Relaxed structures: K2VBr6

Films of K2VBr6 with (001) faces were cut to different thicknesses. Each has the bulk's composition, and bare surfaces. Indices refer to the conventional cell of the ordered crystal (C2/m). The in-plane lattice was held at the bulk's, and all atoms relaxed.

K2VBr6 (C2/m), spin-polarized, relaxed in HSE06:
{"group": "C2/m", "cell": {"a": 12.571, "b": 7.558, "c": 7.666, "beta": 127.34}, "sites": [["Br", "4i", 0.2398, 0, 0.2924], ["Br", "8j", 0.03, 0.2328, 0.8026], ["K", "4i", 0.2486, 0, 0.7492], ["V", "2a", 0, 0, 0]]}

K2VBr6 (C2/m), spin-polarized, relaxed in PBEsol:
{"group": "C2/m", "cell": {"a": 12.353, "b": 7.195, "c": 7.316, "beta": 126.02}, "sites": [["Br", "4i", 0.2437, 0, 0.2846], ["Br", "8j", 0.0221, 0.2418, 0.7849], ["K", "4i", 0.2485, 0, 0.7466], ["V", "2a", 0, 0, 0]]}

K2VBr6 (C2/m), spin-polarized, relaxed in r2SCAN:
{"group": "C2/m", "cell": {"a": 12.26, "b": 7.481, "c": 7.611, "beta": 127.44}, "sites": [["Br", "4i", 0.2473, 0, 0.2941], ["Br", "8j", 0.0288, 0.2365, 0.7973], ["K", "4i", 0.2498, 0.5, 0.257], ["V", "2a", 0, 0, 0]]}

K2VBr6 (C2/m), spin-polarized, relaxed in r2SCAN+D3(BJ)-ATM:
{"group": "C2/m", "cell": {"a": 12.152, "b": 7.4, "c": 7.572, "beta": 128.02}, "sites": [["Br", "4i", 0.2486, 0.5, 0.7013], ["Br", "8j", 0.0294, 0.2384, 0.7973], ["K", "4i", 0.2477, 0, 0.7383], ["V", "2a", 0, 0, 0]]}

The (001) surface of K2VBr6 (C2/m), 5.9 Å film, spin-polarized, relaxed in HSE06:
9
Lattice="7.3325 0.1021 0 -3.5279 6.4288 0 0 0 16.3701" pbc="T T F"
Br 1.933 3.248 6.623
Br 3.621 0.228 6.805
Br 5.393 3.269 6.805
K 7.156 0.205 7.086
V 3.549 2.306 8.185
K -0.058 4.407 9.284
Br 1.706 1.344 9.565
Br 3.477 4.384 9.565
Br 5.166 1.364 9.747

The (001) surface of K2VBr6 (C2/m), 5.9 Å film, spin-polarized, relaxed in PBEsol:
9
Lattice="7.1479 -0.0005 0 -3.5261 6.2177 0 0 0 16.3701" pbc="T T F"
Br 1.711 3.167 6.735
Br 3.428 0.157 6.753
Br 5.176 3.158 6.753
K 6.987 0.093 7.055
V 3.429 2.166 8.185
K -0.129 4.238 9.315
Br 1.683 1.174 9.617
Br 5.148 1.165 9.635
Br 3.431 4.174 9.617

The (001) surface of K2VBr6 (C2/m), 5.9 Å film, spin-polarized, relaxed in r2SCAN:
9
Lattice="7.1753 0.1496 0 -3.409 6.3156 0 0 0 16.3701" pbc="T T F"
Br 1.853 3.25 6.634
Br 3.541 0.218 6.785
Br 5.323 3.277 6.785
K 7.04 0.228 7.047
V 3.488 2.298 8.185
K -0.064 4.367 9.323
Br 1.653 1.318 9.585
Br 3.435 4.377 9.585
Br 5.123 1.345 9.736

The (001) surface of K2VBr6 (C2/m), 5.9 Å film, spin-polarized, relaxed in r2SCAN+D3(BJ)-ATM:
9
Lattice="7.1099 0.1394 0 -3.3856 6.2536 0 0 0 16.3701" pbc="T T F"
Br 1.818 3.222 6.638
Br 3.502 0.198 6.781
Br 5.28 3.249 6.781
K 6.989 0.21 7.024
V 3.454 2.269 8.185
K -0.081 4.329 9.346
Br 1.628 1.29 9.589
Br 3.405 4.341 9.589
Br 5.09 1.316 9.732

The (001) surface of K2VBr6 (C2/m), 11.8 Å film, spin-polarized, relaxed in HSE06:
18
Lattice="7.3325 0.1021 0 -3.5279 6.4288 0 0 0 22.2886" pbc="T T F"
Br 2.125 3.136 6.371
Br 3.775 0.105 6.825
Br 5.576 3.195 6.825
K 7.195 0.182 6.989
V 3.608 2.272 8.033
Br 1.706 1.372 9.398
Br 3.453 4.37 9.398
K -0.113 4.44 9.666
Br 5.146 1.376 9.75
Br -1.831 5.44 12.538
K 3.428 2.377 12.623
Br -0.138 2.446 12.891
Br 1.609 5.444 12.891
V -0.293 4.544 14.256
K 6.98 0.307 15.299
Br 3.068 0.283 15.463
Br 5.072 3.723 15.463
Br 1.19 3.68 15.917

The (001) surface of K2VBr6 (C2/m), 11.8 Å film, spin-polarized, relaxed in PBEsol:
18
Lattice="7.1479 -0.0005 0 -3.5261 6.2177 0 0 0 22.2886" pbc="T T F"
Br 1.651 3.202 6.717
Br 3.377 0.169 6.777
Br 5.14 3.196 6.777
K 6.913 0.136 7.064
V 3.363 2.204 8.139
Br 1.613 1.227 9.599
Br 5.061 1.215 9.647
Br 3.35 4.209 9.599
K -0.205 4.283 9.661
K 3.346 2.214 12.628
Br -1.92 5.282 12.642
Br -0.209 2.288 12.69
Br 1.528 5.27 12.69
V -0.223 4.293 14.15
K 6.901 0.143 15.225
Br 3.29 0.111 15.512
Br 5.148 3.301 15.512
Br 1.49 3.296 15.572

The (001) surface of K2VBr6 (C2/m), 11.8 Å film, spin-polarized, relaxed in r2SCAN:
18
Lattice="7.1753 0.1496 0 -3.409 6.3156 0 0 0 22.2886" pbc="T T F"
Br 2.088 3.113 6.376
Br -1.632 3.043 6.849
Br 0.314 6.384 6.849
K 7.155 0.161 6.947
V 3.569 2.25 8.063
Br 1.657 1.352 9.435
Br 3.408 4.357 9.435
K -0.089 4.381 9.708
Br 5.113 1.351 9.779
Br -1.824 5.392 12.509
K 3.378 2.362 12.58
Br -0.119 2.386 12.854
Br 1.632 5.391 12.854
V -0.28 4.493 14.225
K 6.718 0.416 15.341
Br 2.975 0.359 15.439
Br 4.921 3.701 15.439
Br 1.201 3.63 15.913

The (001) surface of K2VBr6 (C2/m), 11.8 Å film, spin-polarized, relaxed in r2SCAN+D3(BJ)-ATM:
18
Lattice="7.1099 0.1394 0 -3.3856 6.2536 0 0 0 22.2886" pbc="T T F"
Br 2.068 3.077 6.395
Br -1.598 3.02 6.882
K -3.379 6.25 6.946
Br 0.309 6.294 6.882
V 3.538 2.22 8.095
Br 1.627 1.327 9.459
Br 3.372 4.323 9.459
K -0.091 4.334 9.731
Br 5.078 1.323 9.806
Br -1.827 5.346 12.483
K 3.342 2.334 12.558
Br -0.121 2.346 12.829
Br 1.624 5.342 12.829
V -0.287 4.449 14.194
K 6.63 0.419 15.343
Br 2.942 0.375 15.407
Br 4.85 3.649 15.407
Br 1.183 3.592 15.894

The (001) surface of K2VBr6 (C2/m), 17.8 Å film, spin-polarized, relaxed in HSE06:
27
Lattice="7.3325 0.1021 0 -3.5279 6.4288 0 0 0 28.2071" pbc="T T F"
Br 2.235 3.071 6.308
Br -1.647 3.027 6.76
Br 0.359 6.47 6.76
K 7.308 0.117 6.92
V 3.72 2.207 7.972
Br 1.812 1.309 9.329
Br 3.56 4.309 9.329
K 0.045 4.347 9.568
Br 5.251 1.315 9.693
Br -1.692 5.359 12.356
K 3.504 2.333 12.557
Br -0.021 2.348 12.878
Br 1.752 5.391 12.878
V -0.234 4.51 14.104
Br 3.08 0.244 15.329
Br 5.112 3.732 15.329
K 6.888 0.361 15.651
Br 1.223 3.661 15.851
Br 5.141 1.379 18.514
K -0.514 4.673 18.639
Br 1.247 1.283 18.878
Br 3.304 4.813 18.878
V 6.672 0.487 20.235
K 3.084 2.577 21.287
Br -0.828 2.55 21.447
Br 1.178 5.993 21.447
Br -2.704 5.949 21.899

The (001) surface of K2VBr6 (C2/m), 17.8 Å film, spin-polarized, relaxed in PBEsol:
27
Lattice="7.1479 -0.0005 0 -3.5261 6.2177 0 0 0 28.2071" pbc="T T F"
Br 1.728 3.157 6.609
Br 3.433 0.129 6.828
Br 5.203 3.167 6.828
K 6.89 0.15 7.043
V 3.363 2.204 8.14
Br 1.557 1.265 9.552
Br 3.29 4.239 9.552
K -0.183 4.27 9.624
Br 5.014 1.243 9.729
Br -1.833 5.231 12.432
K 3.347 2.214 12.563
Br -0.135 2.227 12.828
Br 1.618 5.236 12.828
V -0.289 4.332 14.104
Br 3.083 0.219 15.379
Br 4.952 3.427 15.379
K 6.749 0.232 15.644
Br 1.255 3.433 15.775
Br 5.083 1.203 18.479
K -0.395 4.394 18.583
Br 1.391 1.181 18.655
Br 3.28 4.424 18.655
V 6.733 0.241 20.067
K 3.206 2.296 21.164
Br -0.485 2.317 21.379
Br 1.367 5.496 21.379
Br -2.306 5.507 21.598

The (001) surface of K2VBr6 (C2/m), 17.8 Å film, spin-polarized, relaxed in r2SCAN:
27
Lattice="7.1753 0.1496 0 -3.409 6.3156 0 0 0 28.2071" pbc="T T F"
Br 2.179 3.06 6.309
Br -1.543 2.988 6.796
Br 0.406 6.334 6.796
K -3.337 6.274 6.871
V 3.653 2.202 8.009
Br 1.729 1.306 9.364
Br 3.483 4.317 9.364
K 0.027 4.314 9.608
Br 5.183 1.31 9.738
Br -1.678 5.307 12.361
K 3.476 2.305 12.553
Br -0.003 2.281 12.854
Br 1.78 5.343 12.854
V -0.199 4.446 14.104
Br 3.014 0.295 15.353
Br 4.997 3.698 15.353
K 6.71 0.421 15.654
Br 1.279 3.584 15.846
Br 5.003 1.415 18.469
K -0.425 4.577 18.599
Br 1.282 1.27 18.843
Br 3.294 4.724 18.843
V 6.533 0.524 20.198
K 2.939 2.617 21.336
Br -0.804 2.557 21.412
Br 1.145 5.904 21.412
Br -2.577 5.831 21.898

The (001) surface of K2VBr6 (C2/m), 17.8 Å film, spin-polarized, relaxed in r2SCAN+D3(BJ)-ATM:
27
Lattice="7.1099 0.1394 0 -3.3856 6.2536 0 0 0 28.2071" pbc="T T F"
Br 2.186 3.008 6.356
Br -1.483 2.949 6.86
K -3.264 6.183 6.903
Br 0.427 6.228 6.86
V 3.647 2.157 8.07
Br 1.724 1.269 9.42
Br 3.47 4.267 9.42
K 0.043 4.256 9.677
Br 5.172 1.268 9.795
Br -1.683 5.262 12.371
K 3.447 2.273 12.551
Br -0.008 2.242 12.851
Br 1.77 5.294 12.851
V -0.203 4.399 14.104
Br 2.988 0.303 15.357
Br 4.935 3.644 15.357
K 6.643 0.411 15.656
Br 1.278 3.537 15.836
Br 4.918 1.416 18.412
K -0.449 4.543 18.53
Br 1.256 1.276 18.787
Br 3.234 4.671 18.787
V 6.443 0.528 20.137
Br -0.832 2.57 21.347
K 2.859 2.616 21.304
Br 1.078 5.849 21.347
Br -2.591 5.791 21.851
